Relaxed surfaces of Ba2RuO4 (I4/mmm)

Miller indices refer to the conventional cell with roughly a = 4.0 Å, c = 13.4 Å. A slab's termination, or an adsorbate's site, needn't be the most stable one. Unless it was free, the lattice is the bulk crystal's, which may come from another functional.

A (001) slab (4 Ba, 8 O and 2 Ru atoms, net moment 4.1 μB), relaxed in r2SCAN:
14
Lattice="3.9981 0 0 0 3.9981 0 0 0 26.6047" pbc="T T F"
O 0 0 7.933
Ba 1.999 1.999 8.029
Ru 0 0 9.949
O 1.999 0 9.938
O 0 1.999 9.938
Ba 1.999 1.999 11.898
O 0 0 12.007
O 1.999 1.999 14.597
Ba 0 0 14.707
O 1.999 0 16.667
O 0 1.999 16.667
Ru 1.999 1.999 16.656
Ba 0 0 18.575
O 1.999 1.999 18.672

A (110) slab (8 Ba, 16 O and 4 Ru atoms, net moment 12 μB), relaxed in r2SCAN:
28
Lattice="5.6542 0 0 -2.8271 6.6996 0 0 0 27.1083" pbc="T T F"
O 1.494 0 8.076
Ru 0.057 0 9.245
O -0.077 1.987 9.306
Ba 2.775 1.963 9.262
Ba -0.052 4.737 9.262
O 2.75 4.712 9.306
O 4.125 0 10.578
O 1.393 0 10.854
Ru 2.865 0 12.134
Ba 0.014 1.932 12.133
O 2.859 2.053 12.086
O 0.032 4.647 12.086
Ba 2.841 4.767 12.133
O 4.365 0 13.5
O 1.538 0 13.608
Ru 0.038 0 14.974
Ba 2.841 1.932 14.976
O 0.032 2.053 15.022
O 2.859 4.647 15.022
Ba 0.014 4.767 14.976
O 4.22 0 16.254
O 1.298 0 16.531
Ba -0.052 1.963 17.847
O 2.75 1.987 17.803
O -0.077 4.712 17.803
Ba 2.775 4.737 17.847
Ru 2.885 0 17.863
O 4.321 0 19.032

A (211) slab (12 Ba, 24 O and 6 Ru atoms, net moment 14 μB), relaxed in r2SCAN with the first 16 atoms held:
42
Lattice="7.2717 0 0 -3.2973 8.3097 0 0 0 26.1764" pbc="T T F"
Ba 2.181 6.636 11.187
O 5.623 3.193 11.445
Ba -1.504 8.059 11.702
O 4.282 0.737 12.059
Ru 6.173 1.487 12.331
O 4.524 5.642 12.331
O 0.792 2.238 12.602
Ba 3.281 3.225 12.959
O 3.425 8.092 13.217
Ba -0.405 4.648 13.474
O 2.083 5.636 13.832
O 5.623 2.231 14.103
Ru 3.974 6.386 14.103
O -1.406 7.136 14.375
Ba 1.082 8.124 14.732
O 4.524 4.681 14.989
O -0.527 1.556 7.919
Ba -0.449 6.566 8.27
O 2.037 7.606 8.643
Ru 3.871 8.266 8.695
O -1.588 4.191 8.866
O 1.83 0.518 8.952
Ba 4.435 1.819 9.215
O 4.531 6.542 9.663
Ba 0.668 3.059 9.828
O 3.232 4.083 10.358
Ru 5.039 4.865 10.49
O 6.727 0.777 10.629
O -0.326 5.667 10.748
Ba 0.715 1.315 15.155
O 3.191 2.172 15.748
Ru 5.103 3.047 16.018
O 3.451 6.893 16.011
O -0.312 3.806 16.08
Ba 2.179 4.702 16.444
Ba -1.447 6.049 17.004
O 5.669 1.594 17.241
O 1.102 7.461 17.356
Ru 3.009 8.159 17.365
O 4.352 3.88 17.611
O 0.885 0.201 17.714
Ba 3.275 1.359 18.18

A (100) slab (12 Ba, 24 O and 6 Ru atoms, net moment 16 μB), relaxed in r2SCAN:
42
Lattice="3.9981 0 0 0 13.3993 0 0 0 25.7952" pbc="T T F"
O 1.999 6.7 7.686
Ru 0 0 7.913
O 1.999 0 7.938
Ba 0 4.668 7.883
Ba 0 8.731 7.883
O 0 1.962 8.058
O 0 11.437 8.058
O 1.999 4.63 9.636
Ru 1.999 6.7 9.65
O 1.999 8.769 9.636
O 0 6.7 9.672
Ba 1.999 1.872 9.902
Ba 1.999 11.528 9.902
O 0 0 10.151
O 1.999 6.7 11.686
Ba 0 4.754 11.806
Ba 0 8.646 11.806
Ru 0 0 12.068
O 1.999 0 12.081
O 0 2.04 12.077
O 0 11.36 12.077
O 1.999 4.66 13.718
O 0 6.7 13.714
Ru 1.999 6.7 13.727
O 1.999 8.739 13.718
Ba 1.999 1.946 13.989
Ba 1.999 11.453 13.989
O 0 0 14.109
O 1.999 6.7 15.644
Ba 0 4.828 15.893
Ba 0 8.571 15.893
Ru 0 0 16.146
O 1.999 0 16.123
O 0 2.07 16.16
O 0 11.329 16.16
O 1.999 4.738 17.737
O 1.999 8.662 17.737
Ba 1.999 2.032 17.912
O 0 6.7 17.857
Ru 1.999 6.7 17.882
Ba 1.999 11.368 17.912
O 0 0 18.11

A (321) slab (20 Ba, 40 O and 10 Ru atoms, net moment 22 μB), relaxed in r2SCAN with the first 26 atoms held:
70
Lattice="7.2717 0 0 1.7762 13.3267 0 0 0 26.6904" pbc="T T F"
Ba 5.767 8.376 11.376
O 8.256 9.402 11.599
O 5.623 3.518 11.768
Ru 2.875 10.182 11.768
O 4.766 10.961 11.937
Ba 7.255 11.988 12.16
O 4.524 6.064 12.32
Ba 1.793 0.14 12.481
O 4.282 1.166 12.704
Ru 6.173 1.946 12.873
O 3.425 8.609 12.873
O 0.792 2.725 13.042
Ba 3.281 3.752 13.265
O 2.326 11.154 13.425
Ba 6.866 5.23 13.586
O 2.083 6.257 13.809
O 6.722 0.373 13.978
Ru 3.974 7.036 13.978
O 5.865 7.816 14.147
Ba 8.354 8.843 14.37
O 5.623 2.919 14.531
Ba 4.668 10.321 14.691
O 7.157 11.347 14.914
O 4.524 5.464 15.083
Ru 1.776 12.127 15.083
O 3.667 12.907 15.252
Ba 6.858 6.349 8.145
O 2.35 12.147 8.059
O 6.789 1.437 8.509
O 1.995 7.618 8.524
O 5.715 8.68 8.675
Ru 3.838 8.035 8.796
Ba 8.239 10.113 8.885
O 5.807 4.082 9.069
Ba 4.653 11.671 9.143
O 4.458 6.306 9.155
Ru 1.791 13.275 9.414
O 7.189 12.519 9.471
O 1.867 0.664 9.792
Ba 4.496 1.849 9.771
O 3.402 9.497 9.935
Ba 0.709 3.139 10.204
Ru 5.045 5.005 10.55
O 3.234 4.266 10.569
O 6.915 5.951 10.696
O 2.284 11.762 10.771
O 6.697 1.013 11.244
Ba 2.14 6.793 11.152
Ba 4.389 0.646 15.336
O 3.451 7.979 15.609
Ba 0.718 2.214 15.691
O 3.208 3.049 16.143
O 2.332 10.596 16.222
Ru 5.096 3.981 16.301
O 6.926 4.741 16.296
Ba 2.168 5.835 16.648
O 8.511 12.843 16.913
Ba 5.645 7.103 17.1
O 8.263 8.382 17.175
Ru 2.875 9.01 17.385
O 4.702 9.86 17.47
Ba 7.179 10.715 17.563
O 5.668 2.681 17.697
O 4.332 4.921 17.783
Ba 3.732 12.359 17.823
Ru 6.275 0.957 18.041
O 4.371 0.281 18.093
O 0.855 1.379 18.341
O 3.353 7.588 18.416
Ba 3.274 2.645 18.673

A (310) slab (18 Ba, 36 O and 9 Ru atoms, net moment 20 μB), relaxed in r2SCAN with the first 23 atoms held:
63
Lattice="9.2112 0 0 0.5345 9.1957 0 0 0 27.1788" pbc="T T F"
O 7.042 2.299 11.693
O 2.704 6.897 11.693
Ru 8.344 0.92 12.325
O 0.625 2.328 12.325
Ba 2.59 4.182 12.325
Ba 5.421 6.853 12.325
O 7.385 8.707 12.325
O 5.307 4.138 12.957
O 0.968 8.736 12.957
Ba 5.193 1.423 13.589
Ba 8.024 4.094 13.589
O 0.777 5.948 13.589
Ru 2.27 7.357 13.589
O 3.763 8.765 13.589
O 7.91 1.379 14.222
O 3.571 5.977 14.222
Ba 1.415 1.336 14.854
O 3.38 3.189 14.854
Ru 4.873 4.598 14.854
O 6.366 6.006 14.854
Ba 8.33 7.86 14.854
O 6.174 3.219 15.486
O 1.836 7.816 15.486
O 8.025 1.257 7.908
Ru 0.566 9.162 8.414
O 1.463 1.346 8.622
Ba 3.382 3.135 8.64
Ba 6.42 6.002 8.64
O 8.318 7.814 8.622
O 6.124 3.272 9.126
O 1.898 7.75 9.069
O 1.825 4.949 9.643
Ru 3.158 6.415 9.621
O 4.699 7.661 9.643
Ba 6.173 0.534 9.657
Ba 8.854 3.064 9.657
O 4.48 5.014 10.334
O 8.768 0.469 10.517
O 4.229 2.276 10.948
O 7.228 5.106 10.948
Ba 2.283 0.323 10.978
Ru 5.746 3.673 10.974
Ba 9.291 6.935 10.978
Ba 1.653 5.15 16.066
Ba 4.509 7.844 16.066
O 5.963 0.434 16.175
Ru 7.457 1.859 16.171
O 8.966 3.268 16.175
O 8.755 0.483 16.688
O 4.582 4.906 16.801
Ba 4.311 2.342 17.347
Ba 7.157 5.028 17.347
O 2.262 0.578 17.353
O 9.037 6.971 17.353
Ru 1.333 8.349 17.527
O 7.051 2.289 18.023
Ru 3.731 5.808 18.322
O 2.693 4.182 18.455
O 5.415 6.75 18.455
O 2.498 7.115 18.457
Ba 0.625 2.239 18.574
Ba 7.474 8.702 18.574
O 0.697 9.024 19.182

A (310) slab (18 Ba, 36 O and 9 Ru atoms, net moment 16 μB), relaxed in r2SCAN with the first 28 atoms held:
63
Lattice="9.2112 0 0 0.5345 9.1957 0 0 0 26.5466" pbc="T T F"
Ba 6.061 0.504 11.061
Ba 8.891 3.175 11.061
O 1.645 5.028 11.061
Ru 3.138 6.437 11.061
O 4.63 7.846 11.061
O 8.777 0.46 11.693
O 4.439 5.058 11.693
Ba 2.283 0.416 12.325
O 4.248 2.27 12.325
Ru 5.741 3.678 12.325
O 7.233 5.087 12.325
Ba 9.198 6.941 12.325
O 7.042 2.299 12.957
O 2.704 6.897 12.957
Ru 8.344 0.92 13.589
O 0.625 2.328 13.589
Ba 2.59 4.182 13.589
Ba 5.421 6.853 13.589
O 7.385 8.707 13.589
O 5.307 4.138 14.222
O 0.968 8.736 14.222
Ba 5.193 1.423 14.854
Ba 8.024 4.094 14.854
O 0.777 5.948 14.854
Ru 2.27 7.357 14.854
O 3.763 8.765 14.854
O 7.91 1.379 15.486
O 3.571 5.977 15.486
O 5.369 4.072 8.033
O 1.117 8.578 8.026
Ba 0.752 6.087 8.609
Ba 3.626 8.799 8.609
O 5.158 1.451 8.675
Ru 6.549 2.821 8.654
O 7.998 4.131 8.675
O 7.966 1.32 9.155
O 3.473 6.082 9.209
Ru 9.205 0.006 9.68
Ba 3.454 3.326 9.729
Ba 6.225 5.94 9.729
O 1.536 1.307 9.84
O 8.352 7.738 9.84
O 6.27 3.117 10.493
O 1.835 7.817 10.503
Ba 1.324 1.409 16.064
Ba 8.262 7.956 16.064
O 3.32 3.186 16.23
Ru 4.84 4.633 16.198
O 6.373 6.066 16.23
O 6.106 3.291 16.834
O 1.98 7.664 16.821
Ba 1.691 5.148 17.376
Ba 4.508 7.806 17.376
O 5.895 0.624 17.551
O 8.781 3.347 17.551
Ru 7.432 1.886 17.733
O 4.393 5.106 18.095
O 2.212 0.483 18.421
O 9.135 7.016 18.421
Ru 1.131 8.563 18.388
Ba 4.181 2.335 18.514
Ba 7.172 5.158 18.514
O 8.519 0.733 18.751

A (312) slab (18 Ba, 36 O and 9 Ru atoms, net moment 20 μB), relaxed in r2SCAN with the first 23 atoms held:
63
Lattice="7.2717 0 0 2.8753 11.8541 0 0 0 26.6206" pbc="T T F"
Ba 2.181 6.203 11.266
Ru 6.173 0.941 11.627
O 0.792 1.642 12.008
Ba 5.767 7.533 11.988
O 4.524 5.049 12.248
O 9.597 10.976 12.248
Ba 3.281 2.565 12.509
O 8.256 8.456 12.489
Ru 2.875 9.157 12.87
Ba 6.866 3.895 13.23
O 4.766 9.858 13.25
O 5.623 1.411 13.491
O 3.425 7.338 13.491
O 2.083 4.818 13.731
Ba 7.255 10.781 13.751
Ru 3.974 5.519 14.112
Ba 0.694 0.257 14.473
O 5.865 6.221 14.493
O 4.524 3.701 14.733
O 9.597 9.628 14.733
O 3.182 1.18 14.974
Ba 8.354 7.144 14.993
Ru 5.073 1.882 15.354
O 3.178 9.909 8.144
O 1.872 1.038 8.186
Ba 6.761 6.591 8.347
Ru 3.397 11.697 8.287
O 5.728 4.103 8.581
Ba 4.387 1.832 8.75
O 2.005 7.534 8.877
Ru 3.839 8.15 8.998
O 5.696 8.809 9.288
O 6.55 0.531 9.573
Ba 7.969 3.031 9.645
O 4.539 6.399 9.768
O 3.215 3.803 10.037
Ba 8.339 9.814 10.048
Ru 5.05 4.59 10.313
O 6.968 5.368 10.678
Ba 4.753 11.11 10.911
O 5.643 2.761 10.988
O 3.395 8.751 11.065
O 4.251 0.232 11.173
O 6.892 2.576 15.7
Ba 4.644 8.533 15.716
O 5.564 0.054 15.935
O 3.324 6.105 15.923
O 7.169 9.341 16.229
Ba 2.192 3.439 16.596
Ru 9.015 10.087 16.685
O 3.505 10.821 16.914
Ba 5.79 4.78 17
O 4.611 2.322 17.147
O 2.282 8.341 17.283
Ba 6.037 11.839 17.495
O 8.356 5.948 17.619
Ru 3.058 6.455 17.754
O 4.867 7.186 18.001
O 1.632 1.684 18.223
Ba 6.694 1.032 18.319
O 8.313 10.517 18.404
O 3.56 4.88 18.469
Ba 7.274 8.071 18.603

A (114) slab (20 Ba, 40 O and 10 Ru atoms, net moment 20 μB), relaxed in r2SCAN:
70
Lattice="9.2112 0 0 -3.4707 10.7625 0 0 0 26.6025" pbc="T T F"
Ru 0.158 0.041 8.588
O 1.842 0.564 8.65
O 7.863 1.11 8.713
O 5.299 9.058 8.699
Ba 4.532 4.426 8.795
O 5.167 1.611 8.912
O 3.417 7.09 8.913
Ba 2.584 9.752 8.887
Ba 0.332 3.552 9.04
O 6.995 3.691 9.012
O 6.104 6.45 9.015
Ba -1.154 8.04 9.028
O -0.079 5.906 9.512
Ru 6.628 2.139 10
Ru 4.901 7.515 10.002
O 2.563 3.789 10.782
O 0.805 9.178 10.787
Ba 3.458 1.149 10.885
Ba 1.828 6.503 11.005
O 6.229 0.482 11.162
O 8.223 2.578 11.221
O 5.375 3.176 11.171
Ba 7.185 5.273 11.224
O 4.54 5.92 11.193
O 6.45 8.093 11.217
O 3.624 8.671 11.176
Ba 5.383 10.658 11.612
Ru 4.026 4.257 12.22
Ru 2.261 9.651 12.218
O -0.05 5.906 13.038
O 1.638 0.546 13.053
Ba 0.921 3.262 13.081
Ba -0.835 8.649 13.071
O 3.571 2.637 13.301
O 2.749 5.302 13.344
O 1.836 8.018 13.301
O 0.923 10.734 13.258
Ba 6.222 2.012 13.521
O 5.505 4.728 13.549
Ba 4.507 7.388 13.531
O 3.722 10.13 13.564
Ru 3.116 1.017 14.383
Ru 1.411 6.385 14.384
Ba -1.711 5.379 14.99
Ba 9.169 0.001 15.378
O 1.768 2.098 15.431
O 8.131 2.696 15.381
O 0.914 4.792 15.44
O 0.048 7.366 15.427
O 6.434 7.943 15.385
O -0.868 10.116 15.41
Ba 1.844 9.533 15.597
Ba 3.685 4.125 15.717
O 4.579 1.485 15.82
O 2.867 6.859 15.816
Ru 0.514 3.135 16.602
Ru -1.229 8.522 16.6
O 3.751 10.13 17.09
O 0.147 1.582 17.59
Ba 6.811 1.722 17.563
Ba 4.826 7.996 17.575
O -2.432 9.586 17.588
O 1.976 3.663 17.691
Ba 1.088 6.285 17.716
O 0.255 8.946 17.689
Ba 2.61 0.848 17.807
O -0.721 4.164 17.889
O -1.627 6.978 17.903
O 5.301 4.71 17.952
Ru 6.985 5.233 18.014

A (211) slab (12 Ba, 24 O and 6 Ru atoms, net moment 14 μB), relaxed in r2SCAN with the first 17 atoms held:
42
Lattice="7.2717 0 0 -3.2973 8.3097 0 0 0 26.1623" pbc="T T F"
O 4.282 0.737 11.173
Ru 6.173 1.487 11.445
O 4.524 5.642 11.445
O 0.792 2.238 11.716
Ba 3.281 3.225 12.073
O 3.425 8.092 12.331
Ba -0.405 4.648 12.588
O 2.083 5.636 12.945
O 5.623 2.231 13.217
Ru 3.974 6.386 13.217
O -1.406 7.136 13.488
Ba 1.082 8.124 13.846
O 4.524 4.681 14.103
Ba 0.694 1.237 14.36
O 3.182 2.225 14.718
Ru 5.073 2.975 14.989
O 3.425 7.13 14.989
O 1.783 1.184 7.85
O 5.625 4.079 8.03
Ru -2.746 8.293 8.36
Ba 4.313 1.942 8.489
O 4.384 6.497 8.603
Ba 0.662 3.389 9.041
O 6.557 0.814 9.515
O 3.173 4.084 9.498
Ru 5.084 4.888 9.597
O -0.319 5.68 10.016
Ba 2.188 6.586 10.342
O 5.632 3.197 10.583
Ba -1.381 8.005 11.017
O -0.362 3.705 15.188
O 5.609 1.323 15.81
Ba 2.155 4.606 15.822
Ba -1.516 6.111 16.117
O 0.986 7.096 16.382
O 4.626 3.717 16.686
Ru 2.762 7.838 16.845
O 0.654 0.089 17.056
Ba 3.166 1.295 17.45
O 1.66 3.148 17.752
Ba -0.545 2.548 18.034
O 5.495 0.236 18.441
